Relaxed crystal structures

HfBeBC (P-3m1), relaxed in r2SCAN:
{"group": "P-3m1", "cell": {"a": 3.158, "c": 8.76}, "sites": [["Hf", "2c", 0, 0, 0.2016], ["B", "2d", "1/3", "2/3", -0.0078], ["C", "2d", "1/3", "2/3", 0.3615], ["Be", "2d", "1/3", "2/3", 0.5757]]}

MgHf3B4C2 (R-3m), relaxed in PBEsol:
{"group": "R-3m", "cell": {"a": 3.181, "c": 36.932}, "sites": [["Mg", "3a", 0, 0, 0], ["Hf", "3b", 0, 0, 0.5], ["Hf", "6c", 0, 0, 0.0956], ["C", "6c", 0, 0, 0.2032], ["B", "6c", 0, 0, 0.2856], ["B", "6c", 0, 0, 0.3816]]}

Hf3Be4C5 (R-3m), relaxed in PBEsol:
{"group": "R-3m", "cell": {"a": 3.185, "c": 39.173}, "sites": [["C", "3a", 0, 0, 0], ["Hf", "3b", 0, 0, 0.5], ["Hf", "6c", 0, 0, 0.2354], ["C", "6c", 0, 0, 0.3957], ["C", "6c", 0, 0, 0.1321], ["Be", "6c", 0, 0, 0.0478], ["Be", "6c", 0, 0, 0.349]]}

Hf3Be4C5 (R-3m), relaxed in r2SCAN:
{"group": "R-3m", "cell": {"a": 3.209, "c": 78.47}, "sites": [["C", "3a", 0, 0, 0], ["C", "3b", 0, 0, 0.5], ["C", "6c", 0, 0, 0.3019], ["C", "6c", 0, 0, 0.396], ["C", "6c", 0, 0, 0.2358], ["C", "6c", 0, 0, 0.1321], ["Hf", "6c", 0, 0, 0.0804], ["Hf", "6c", 0, 0, 0.4483], ["Hf", "6c", 0, 0, 0.1839], ["Be", "6c", 0, 0, 0.0235], ["Be", "6c", 0, 0, 0.3253], ["Be", "6c", 0, 0, 0.2782], ["Be", "6c", 0, 0, 0.3727]]}

Hf3Be4C5 (R-3m), relaxed in r2SCAN:
{"group": "R-3m", "cell": {"a": 3.203, "c": 40.295}, "sites": [["C", "3a", 0, 0, 0], ["Hf", "3b", 0, 0, 0.5], ["Hf", "6c", 0, 0, 0.4282], ["C", "6c", 0, 0, 0.2723], ["C", "6c", 0, 0, 0.1311], ["Be", "6c", 0, 0, 0.0462], ["Be", "6c", 0, 0, 0.318]]}
